Relaxed structures from a DFT study of interstitial Cu at the coherent twin boundary on (111) in BN (F-43m)

They can include metastable forms and reference structures, such as a clean host or a free molecule. Learned potentials proposed many of the starting structures, and made any amorphous part.

A guest at one site (B192CuN192, charge +1), relaxed in r2SCAN:
385
Lattice="7.6573 -4.4209 0 0 8.8419 0 0 0 33.382" pbc="T T T"
N 7.652 -4.419 1.518
N 3.822 -2.207 1.52
N 6.374 -2.206 1.518
N 2.546 0.004 1.518
N 5.096 0.006 1.515
N 7.651 0.004 1.517
N 1.271 2.214 1.519
N 3.823 2.215 1.519
N 6.376 2.214 1.52
N 2.548 4.425 1.519
N 5.1 4.425 1.519
N 1.271 6.633 1.52
B 5.098 -2.943 2.029
B 7.651 -2.945 2.028
B 3.82 -0.732 2.028
B 6.369 -0.73 2.023
B 2.547 1.478 2.029
B 5.098 1.479 2.029
B 7.652 1.476 2.03
B 1.272 3.689 2.028
B 3.825 3.689 2.029
B 6.376 3.687 2.03
B 2.547 5.897 2.031
B 1.271 8.107 2.029
N 5.097 -2.942 3.602
N 7.65 -2.944 3.595
N 3.818 -0.732 3.6
N 6.363 -0.726 3.586
N 2.549 1.477 3.599
N 5.098 1.48 3.602
N 7.651 1.476 3.603
N 1.271 3.691 3.596
N 3.828 3.69 3.599
N 6.377 3.687 3.602
N 2.547 5.897 3.606
N 1.272 8.105 3.599
B 6.374 -3.681 4.106
B 5.09 -1.465 4.104
B 7.635 -1.458 4.086
B 1.274 0.735 4.103
B 3.825 0.741 4.111
B 6.371 0.745 4.11
B 7.654 2.947 4.11
B 2.555 2.955 4.104
B 5.103 2.953 4.113
B 1.271 5.161 4.115
B 3.824 5.16 4.116
B 2.546 7.368 4.114
N 7.62 -1.449 5.626
N 6.372 -3.68 5.683
N 5.084 -1.466 5.681
N 1.278 0.733 5.673
N 3.831 0.739 5.691
N 6.37 0.749 5.69
N 2.56 2.953 5.672
N 5.108 2.953 5.69
N 1.271 5.161 5.696
N 3.824 5.156 5.696
N 0 7.368 5.685
N 2.55 7.365 5.691
B 1.264 2.23 6.108
B 6.346 -2.191 6.154
B 2.565 -0.006 6.195
B 5.103 0.004 6.208
B 7.638 0.017 6.187
B 3.841 2.209 6.194
B 6.384 2.22 6.207
B 2.549 4.418 6.204
B 5.099 4.419 6.212
B 1.277 6.634 6.211
B 3.819 6.622 6.208
B -0.001 8.834 6.171
N 1.051 2.35 7.554
N 7.649 -4.409 7.753
N 6.299 -2.197 7.767
N 2.618 -0.061 7.772
N 5.121 -0.007 7.799
N 7.625 0.049 7.786
N 3.911 2.205 7.771
N 6.413 2.231 7.791
N 2.536 4.401 7.792
N 5.1 4.411 7.798
N 1.283 6.641 7.797
N 3.825 6.593 7.791
B 7.546 -2.908 7.976
B 1.212 3.728 8.219
B 3.872 -0.816 8.33
B 1.296 -0.736 8.327
B 6.372 -0.725 8.321
B 5.196 1.479 8.331
B 3.828 3.666 8.334
B 6.384 3.694 8.325
B 0.009 5.922 8.323
B 2.548 5.88 8.328
B 5.077 5.869 8.324
B 3.02 1.235 8.398
Cu 1.419 1.68 9.119
N 3.881 -0.832 9.922
N 1.298 -0.724 9.918
N 6.382 -0.741 9.914
N 2.945 1.26 9.875
N 5.208 1.476 9.922
N 3.83 3.655 9.912
N 6.4 3.688 9.918
N 0.025 5.909 9.915
N 2.555 5.872 9.914
N 5.094 5.863 9.916
N 1.236 3.704 9.962
N 7.567 -2.933 10.14
B 5.113 4.405 10.447
B 1.293 6.624 10.449
B 6.31 -2.204 10.477
B 2.646 -0.083 10.474
B 5.133 -0.017 10.451
B 7.629 0.038 10.456
B 3.935 2.191 10.47
B 6.428 2.216 10.454
B 2.556 4.404 10.458
B 7.648 4.414 10.511
B 3.841 6.582 10.454
B 0.959 2.401 10.725
N 6.347 -2.201 12.05
N 2.568 -0.016 12.02
N 5.107 -0.004 12.013
N 7.645 0.006 12.024
N 3.849 2.205 12.021
N 6.395 2.21 12.019
N 2.558 4.412 12.015
N 5.11 4.413 12.012
N 1.283 6.624 12.012
N 3.828 6.614 12.018
N 0.005 8.82 12.049
N 1.285 2.216 12.098
B 3.838 0.731 12.548
B 1.28 5.156 12.546
B 3.834 5.15 12.547
B 5.088 -1.475 12.562
B 7.608 -1.451 12.602
B 1.281 0.708 12.565
B 6.375 0.742 12.551
B 5.119 2.944 12.55
B 2.579 2.955 12.563
B 6.374 5.151 12.56
B 0.007 7.354 12.561
B 2.557 7.352 12.55
N 5.096 -1.473 14.11
N 7.647 -1.471 14.12
N 1.281 0.727 14.106
N 3.831 0.733 14.101
N 6.378 0.735 14.103
N 2.562 2.946 14.107
N 5.111 2.945 14.102
N 1.278 5.152 14.098
N 3.831 5.151 14.1
N 6.38 5.153 14.106
N 0.004 7.358 14.108
N 2.553 7.36 14.102
B 7.655 -2.955 14.635
B 3.826 -0.74 14.633
B 6.369 -0.734 14.641
B 2.558 1.469 14.631
B 5.105 1.472 14.63
B 1.28 3.685 14.633
B 3.836 3.682 14.633
B 6.384 3.678 14.633
B 0 5.889 14.631
B 2.555 5.889 14.628
B 5.102 5.891 14.632
B 1.279 8.095 14.634
N 3.826 -0.739 16.182
N 6.377 -0.738 16.185
N 0 1.47 16.18
N 2.553 1.471 16.18
N 5.104 1.471 16.18
N 1.277 3.681 16.18
N 3.831 3.682 16.181
N 6.382 3.68 16.181
N 0 5.889 16.18
N 2.553 5.89 16.179
N 5.104 5.891 16.181
N 1.277 8.1 16.182
B 6.379 -2.214 16.707
B 2.552 -0.003 16.707
B 5.102 -0.002 16.709
B 1.277 2.207 16.705
B 3.829 2.208 16.706
B 6.381 2.207 16.706
B -0.001 4.418 16.708
B 2.554 4.418 16.706
B 5.106 4.418 16.707
B 1.277 6.627 16.706
B 3.828 6.629 16.706
B 0 8.837 16.707
N 6.38 -2.213 18.257
N 2.551 -0.002 18.257
N 5.103 -0.002 18.258
N 1.276 2.208 18.256
N 3.828 2.208 18.257
N 6.381 2.208 18.257
N 0 4.418 18.257
N 2.552 4.418 18.256
N 5.105 4.418 18.257
N 1.276 6.628 18.257
N 3.828 6.629 18.257
N 0 8.839 18.257
B 5.104 -1.476 18.781
B 1.275 0.734 18.781
B 3.827 0.735 18.782
B 6.38 0.735 18.781
B -0.001 2.945 18.781
B 2.552 2.945 18.781
B 5.104 2.945 18.781
B 1.276 5.155 18.781
B 3.828 5.155 18.781
B 6.38 5.155 18.781
B -0.001 7.365 18.781
B 2.551 7.366 18.781
N 5.103 -1.475 20.333
N 7.656 -1.476 20.333
N 1.275 0.735 20.333
N 3.827 0.735 20.334
N 6.38 0.735 20.333
N 2.551 2.946 20.333
N 5.104 2.945 20.333
N 7.656 2.945 20.333
N 1.275 5.156 20.333
N 3.827 5.156 20.333
N 6.38 5.156 20.333
N 2.551 7.366 20.333
B 7.656 -2.949 20.856
B 3.827 -0.738 20.856
B 6.38 -0.738 20.856
B 2.551 1.472 20.856
B 5.103 1.472 20.856
B 7.656 1.472 20.856
B 1.275 3.682 20.856
B 3.827 3.683 20.856
B 6.38 3.682 20.856
B 2.551 5.893 20.856
B 5.103 5.893 20.856
B 1.275 8.103 20.856
N 7.655 -2.948 22.41
N 3.827 -0.738 22.41
N 6.379 -0.738 22.41
N 2.55 1.473 22.41
N 5.103 1.473 22.41
N 7.655 1.473 22.41
N 1.274 3.683 22.41
N 3.827 3.683 22.41
N 6.379 3.683 22.41
N 2.55 5.894 22.41
N 5.103 5.894 22.41
N 1.274 8.104 22.41
B 6.379 -2.211 22.931
B 2.55 -0.001 22.931
B 5.103 -0.001 22.931
B 7.655 -0.001 22.931
B 1.274 2.21 22.931
B 3.827 2.21 22.931
B 6.379 2.21 22.931
B 2.55 4.42 22.931
B 5.103 4.42 22.931
B 7.655 4.42 22.931
B 1.274 6.631 22.931
B 3.827 6.631 22.931
N 6.378 -2.211 24.487
N 2.55 0 24.487
N 5.102 0 24.487
N 7.655 0 24.487
N 1.274 2.21 24.487
N 3.826 2.21 24.487
N 6.378 2.21 24.487
N 2.55 4.421 24.487
N 5.102 4.421 24.487
N 7.655 4.421 24.487
N 1.274 6.631 24.487
N 3.826 6.631 24.487
B 5.102 -1.474 25.01
B 7.655 -1.474 25.01
B 1.273 0.737 25.01
B 3.826 0.737 25.01
B 6.378 0.737 25.01
B 2.55 2.947 25.01
B 5.102 2.947 25.01
B 7.655 2.947 25.01
B 1.273 5.158 25.01
B 3.826 5.158 25.01
B 6.378 5.158 25.01
B 2.55 7.368 25.01
N 5.102 -1.473 26.582
N 7.654 -1.473 26.582
N 1.273 0.737 26.582
N 3.825 0.737 26.582
N 6.378 0.737 26.582
N 2.549 2.948 26.582
N 5.102 2.948 26.582
N 7.654 2.948 26.582
N 1.273 5.158 26.582
N 3.825 5.158 26.582
N 6.378 5.158 26.582
N 2.549 7.369 26.582
B 6.378 -2.21 27.102
B 2.549 0.001 27.102
B 5.101 0.001 27.102
B 7.654 0.001 27.102
B 1.273 2.211 27.102
B 3.825 2.211 27.102
B 6.378 2.211 27.102
B 2.549 4.422 27.102
B 5.101 4.422 27.102
B 7.654 4.422 27.102
B 1.273 6.632 27.102
B 3.825 6.632 27.102
N 7.653 -4.42 28.662
N 3.825 -2.209 28.662
N 6.377 -2.209 28.662
N 2.548 0.001 28.662
N 5.101 0.001 28.662
N 7.653 0.001 28.662
N 1.272 2.212 28.662
N 3.825 2.212 28.662
N 6.377 2.212 28.662
N 2.548 4.422 28.662
N 5.101 4.422 28.662
N 1.272 6.633 28.662
B 5.101 -2.946 29.178
B 7.653 -2.946 29.177
B 1.272 -0.735 29.178
B 3.824 -0.735 29.177
B 6.377 -0.735 29.178
B 2.548 1.475 29.177
B 5.101 1.475 29.177
B 7.653 1.475 29.178
B 1.272 3.686 29.178
B 3.825 3.686 29.178
B 6.377 3.686 29.178
B 2.548 5.896 29.178
N 5.1 -2.945 30.741
N 7.653 -2.945 30.741
N 1.272 -0.735 30.741
N 3.824 -0.735 30.741
N 6.376 -0.735 30.741
N 2.548 1.476 30.74
N 5.1 1.476 30.741
N 7.653 1.476 30.741
N 1.272 3.686 30.741
N 3.824 3.686 30.741
N 6.377 3.686 30.741
N 2.548 5.897 30.741
B 6.376 -3.682 31.255
B 2.548 -1.471 31.255
B 5.1 -1.471 31.255
B 7.652 -1.471 31.255
B 1.271 0.739 31.255
B 3.823 0.74 31.254
B 6.376 0.739 31.255
B 2.548 2.95 31.255
B 5.1 2.95 31.255
B 7.653 2.949 31.255
B 1.272 5.16 31.255
B 3.824 5.16 31.255
N 6.376 -3.681 32.82
N 2.547 -1.471 32.821
N 5.099 -1.471 32.82
N 7.652 -1.471 32.82
N 1.271 0.74 32.82
N 3.823 0.74 32.819
N 6.375 0.74 32.82
N 7.652 2.95 32.821
N 2.547 2.951 32.82
N 5.1 2.95 32.821
N 1.271 5.161 32.82
N 3.824 5.161 32.821
B 7.652 -4.418 33.332
B 3.823 -2.207 33.333
B 6.375 -2.207 33.332
B 2.547 0.003 33.332
B 5.098 0.004 33.331
B 7.652 0.003 33.332
B 1.271 2.214 33.333
B 3.823 2.214 33.332
B 6.376 2.213 33.333
B 2.548 4.424 33.333
B 5.1 4.424 33.332
B 1.271 6.634 33.333

A guest at one site (B192CuN192, charge +1), relaxed in r2SCAN:
385
Lattice="7.6573 -4.4209 0 0 8.8419 0 0 0 33.382" pbc="T T T"
N 0.161 0.15 1.307
N 3.828 -2.193 1.538
N 6.384 -2.198 1.533
N 2.624 0.035 1.502
N 5.106 -0.002 1.546
N 7.652 0.029 1.549
N 3.811 2.221 1.549
N 6.32 2.203 1.547
N 1.296 2.264 1.533
N 2.53 4.448 1.54
N 5.033 4.457 1.505
N 1.293 6.646 1.475
B 1.388 -0.682 1.644
B 0.038 1.533 2.002
B 5.095 -2.921 2.069
B 3.851 -0.737 2.071
B 6.381 -0.726 2.073
B 5.066 1.443 2.082
B 2.547 1.497 2.073
B 7.65 1.488 2.07
B 6.003 3.581 2.121
B 1.272 3.711 2.07
B 3.755 3.692 2.077
B 2.563 5.912 2.064
Cu 0.03 8.141 2.849
N 7.65 -2.979 3.635
N 5.074 -2.92 3.64
N 3.843 -0.742 3.649
N 6.382 -0.743 3.645
N 1.262 3.665 3.646
N 6.092 3.734 3.642
N 2.554 5.882 3.645
N 2.542 1.453 3.654
N 5.087 1.452 3.655
N 3.76 3.667 3.654
N 0.026 5.864 3.685
N 1.389 -0.785 3.959
B 2.629 -1.512 4.23
B 5.104 -1.468 4.177
B 7.649 -1.489 4.175
B 3.82 0.715 4.185
B 6.371 0.72 4.194
B 2.52 2.93 4.184
B 5.016 2.906 4.219
B 1.3 5.113 4.188
B 3.81 5.145 4.178
B 6.297 5.174 4.182
B 1.308 0.725 4.267
B 0.241 7.187 4.428
N 5.11 -1.489 5.744
N 7.654 -1.491 5.74
N 3.822 0.716 5.749
N 6.376 0.719 5.748
N 2.542 2.929 5.749
N 3.83 5.137 5.743
N 6.37 5.138 5.739
N 1.276 0.744 5.796
N 5.081 2.918 5.763
N 7.645 2.911 5.837
N 1.286 5.135 5.752
N 2.595 7.33 5.799
B 6.38 -2.224 6.272
B 2.563 -0.02 6.302
B 5.101 -0.021 6.277
B 7.656 -0.021 6.275
B 1.272 2.205 6.297
B 3.814 2.187 6.287
B 6.356 2.178 6.304
B 2.558 4.397 6.28
B 5.096 4.398 6.277
B 7.653 4.42 6.299
B 1.317 6.591 6.332
B 3.849 6.606 6.3
N 6.383 -2.227 7.828
N 2.555 -0.017 7.844
N 5.103 -0.018 7.831
N 1.274 2.203 7.842
N 3.821 2.19 7.836
N 6.371 2.187 7.844
N 0 4.405 7.828
N 2.556 4.403 7.833
N 5.104 4.402 7.831
N 7.653 4.408 7.84
N 3.842 6.608 7.845
N 1.286 6.607 7.854
B 7.656 -2.958 8.369
B 3.833 -0.756 8.371
B 6.38 -0.754 8.361
B 2.55 1.46 8.372
B 5.098 1.454 8.371
B 7.655 1.452 8.371
B 1.277 3.671 8.368
B 3.828 3.666 8.365
B 6.376 3.667 8.368
B 2.564 5.872 8.377
B 5.11 5.876 8.369
B 1.278 8.091 8.373
N 3.83 -0.752 9.931
N 6.381 -0.751 9.926
N 0 1.461 9.93
N 2.551 1.46 9.932
N 5.102 1.458 9.93
N 1.277 3.673 9.929
N 3.829 3.67 9.928
N 6.38 3.669 9.929
N -0.001 5.879 9.93
N 2.557 5.879 9.934
N 5.109 5.879 9.93
N 1.276 8.091 9.93
B 6.382 -2.223 10.458
B 2.553 -0.013 10.459
B 5.105 -0.014 10.458
B 1.276 2.199 10.458
B 3.828 2.197 10.459
B 6.38 2.196 10.458
B 0 4.407 10.457
B 2.554 4.407 10.459
B 5.106 4.407 10.458
B 1.277 6.617 10.459
B 3.832 6.617 10.46
B -0.001 8.829 10.458
N 6.382 -2.221 12.007
N 2.553 -0.011 12.007
N 5.106 -0.011 12.007
N 1.276 2.2 12.007
N 3.829 2.2 12.008
N 6.381 2.2 12.007
N 0 4.41 12.007
N 2.553 4.41 12.008
N 5.105 4.41 12.007
N 1.277 6.621 12.007
N 3.83 6.621 12.008
N 0 8.831 12.007
B 5.106 -1.483 12.532
B 1.277 0.727 12.531
B 3.829 0.727 12.531
B 6.382 0.727 12.531
B 0 2.938 12.531
B 2.553 2.937 12.532
B 5.105 2.937 12.531
B 1.277 5.148 12.531
B 3.83 5.148 12.532
B 6.382 5.148 12.531
B 0 7.358 12.531
B 2.553 7.358 12.531
N 5.106 -1.481 14.084
N 1.277 0.73 14.083
N 3.829 0.73 14.083
N 6.382 0.73 14.083
N 0.001 2.94 14.083
N 2.553 2.94 14.084
N 5.106 2.94 14.083
N 1.277 5.151 14.083
N 3.829 5.15 14.084
N 6.382 5.151 14.083
N 0.001 7.361 14.083
N 2.553 7.361 14.083
B 3.829 -0.743 14.605
B 6.382 -0.743 14.605
B 0.001 1.467 14.605
B 2.553 1.467 14.605
B 5.106 1.467 14.605
B 1.277 3.678 14.605
B 3.829 3.678 14.605
B 6.382 3.678 14.605
B 0.001 5.888 14.605
B 2.553 5.888 14.605
B 5.106 5.888 14.605
B 1.277 8.099 14.605
N 3.829 -0.741 16.16
N 6.382 -0.74 16.16
N 0.001 1.47 16.16
N 2.553 1.47 16.16
N 5.106 1.47 16.16
N 1.277 3.68 16.16
N 3.829 3.68 16.16
N 6.382 3.68 16.16
N 0.001 5.891 16.16
N 2.553 5.891 16.16
N 5.106 5.891 16.16
N 1.277 8.101 16.159
B 6.382 -2.213 16.68
B 2.553 -0.003 16.68
B 5.106 -0.003 16.68
B 1.277 2.208 16.68
B 3.829 2.208 16.68
B 6.382 2.208 16.68
B 0.001 4.418 16.68
B 2.553 4.418 16.68
B 5.106 4.418 16.68
B 1.277 6.629 16.68
B 3.829 6.629 16.68
B 0.001 8.839 16.68
N 3.829 -2.211 18.236
N 6.382 -2.211 18.236
N 0.001 0 18.236
N 2.553 0 18.236
N 5.106 0 18.236
N 1.277 2.21 18.236
N 3.829 2.21 18.236
N 6.382 2.21 18.236
N 0.001 4.421 18.236
N 2.553 4.421 18.236
N 5.106 4.421 18.236
N 1.277 6.631 18.236
B 6.382 -3.683 18.755
B 2.553 -1.473 18.755
B 5.106 -1.473 18.755
B 1.277 0.737 18.755
B 3.829 0.737 18.755
B 6.382 0.738 18.755
B 0.001 2.948 18.755
B 2.553 2.948 18.755
B 5.106 2.948 18.755
B 1.277 5.158 18.755
B 3.83 5.158 18.755
B 0.001 7.369 18.755
N 6.382 -3.681 20.314
N 2.553 -1.47 20.314
N 5.106 -1.47 20.314
N 1.277 0.74 20.314
N 3.83 0.74 20.314
N 6.382 0.74 20.314
N 0.001 2.951 20.314
N 2.553 2.951 20.314
N 5.106 2.951 20.314
N 1.277 5.161 20.314
N 3.83 5.161 20.314
N 0.001 7.372 20.314
B 5.106 -2.943 20.83
B 1.277 -0.733 20.83
B 3.83 -0.733 20.83
B 6.382 -0.733 20.83
B 0.001 1.478 20.83
B 2.553 1.478 20.83
B 5.106 1.478 20.83
B 1.277 3.688 20.83
B 3.83 3.688 20.83
B 6.382 3.688 20.83
B 0.001 5.899 20.83
B 2.553 5.899 20.83
N 5.106 -2.94 22.391
N 1.277 -0.73 22.392
N 3.83 -0.73 22.392
N 6.382 -0.73 22.392
N 0.001 1.481 22.392
N 2.553 1.481 22.392
N 5.106 1.481 22.391
N 1.277 3.691 22.392
N 3.83 3.691 22.392
N 6.382 3.691 22.392
N 0.001 5.901 22.391
N 2.553 5.901 22.392
B 3.83 -2.203 22.906
B 6.382 -2.203 22.906
B 0.001 0.008 22.906
B 2.553 0.008 22.906
B 5.106 0.008 22.906
B 1.277 2.218 22.906
B 3.83 2.218 22.906
B 6.382 2.218 22.906
B 0.001 4.429 22.906
B 2.553 4.429 22.906
B 5.106 4.429 22.906
B 1.277 6.639 22.906
N 3.83 -2.2 24.469
N 6.382 -2.2 24.469
N 0.001 0.01 24.469
N 2.554 0.01 24.469
N 5.106 0.01 24.469
N 1.277 2.221 24.469
N 3.83 2.221 24.469
N 6.382 2.221 24.469
N 0.001 4.431 24.469
N 2.553 4.431 24.469
N 5.106 4.431 24.469
N 1.277 6.642 24.469
B 6.382 -3.673 24.987
B 2.553 -1.462 24.987
B 5.106 -1.462 24.987
B 1.277 0.748 24.987
B 3.83 0.748 24.987
B 6.382 0.748 24.987
B 0.001 2.958 24.987
B 2.554 2.959 24.987
B 5.106 2.959 24.987
B 1.277 5.169 24.987
B 3.83 5.169 24.987
B 0.001 7.38 24.987
N 6.382 -3.669 26.566
N 2.553 -1.46 26.565
N 5.106 -1.459 26.565
N 1.277 0.751 26.565
N 3.83 0.751 26.565
N 6.382 0.751 26.566
N 0.001 2.961 26.565
N 2.554 2.961 26.565
N 5.107 2.962 26.564
N 1.277 5.171 26.566
N 3.829 5.172 26.565
N 0.001 7.382 26.565
B 3.829 -2.195 27.079
B 6.382 -2.195 27.08
B 0.001 0.015 27.08
B 2.554 0.015 27.079
B 5.107 0.015 27.08
B 1.278 2.225 27.079
B 3.832 2.226 27.078
B 6.383 2.225 27.079
B 0.001 4.435 27.08
B 2.553 4.435 27.08
B 5.106 4.436 27.079
B 1.277 6.646 27.079
N 3.828 -2.192 28.646
N 6.381 -2.192 28.647
N 0 0.018 28.646
N 2.555 0.018 28.645
N 5.107 0.018 28.648
N 1.278 2.228 28.645
N 3.833 2.23 28.644
N 6.383 2.228 28.646
N 0.001 4.437 28.648
N 2.553 4.438 28.648
N 5.105 4.44 28.647
N 1.277 6.648 28.646
B 5.103 -2.927 29.156
B 1.277 -0.719 29.155
B 3.831 -0.718 29.156
B 6.382 -0.719 29.16
B 0 1.494 29.156
B 2.559 1.495 29.152
B 5.109 1.493 29.156
B 1.277 3.7 29.158
B 3.831 3.703 29.157
B 6.381 3.703 29.156
B 0.001 5.91 29.156
B 2.552 5.912 29.156
N 5.1 -2.923 30.725
N 1.278 -0.717 30.722
N 3.832 -0.714 30.728
N 6.381 -0.716 30.736
N 0 1.498 30.723
N 2.565 1.5 30.716
N 5.111 1.496 30.729
N 1.278 3.701 30.73
N 3.83 3.707 30.731
N 6.378 3.705 30.726
N 0 5.91 30.727
N 2.551 5.914 30.727
B 6.372 -3.657 31.228
B 2.555 -1.453 31.229
B 5.105 -1.452 31.244
B 1.29 0.769 31.214
B 3.839 0.763 31.23
B 6.383 0.756 31.245
B 0 2.968 31.244
B 2.558 2.97 31.239
B 5.104 2.969 31.24
B 7.654 2.963 31.228
B 1.275 5.171 31.234
B 3.824 5.181 31.239
N 6.365 -3.655 32.79
N 2.557 -1.451 32.802
N 5.104 -1.452 32.824
N 1.302 0.778 32.757
N 3.846 0.765 32.807
N 6.38 0.758 32.829
N 0 2.97 32.826
N 2.558 2.974 32.82
N 5.099 2.97 32.823
N 7.65 2.962 32.798
N 1.273 5.169 32.808
N 3.819 5.183 32.814
B 7.653 -4.379 33.231
B 3.83 -2.189 33.335
B 6.378 -2.189 33.333
B 2.584 0.041 33.271
B 5.11 0.016 33.342
B 7.654 0.021 33.341
B 1.287 2.243 33.323
B 3.825 2.233 33.34
B 6.366 2.232 33.33
B 2.548 4.443 33.335
B 5.087 4.447 33.314
B 1.275 6.631 33.283
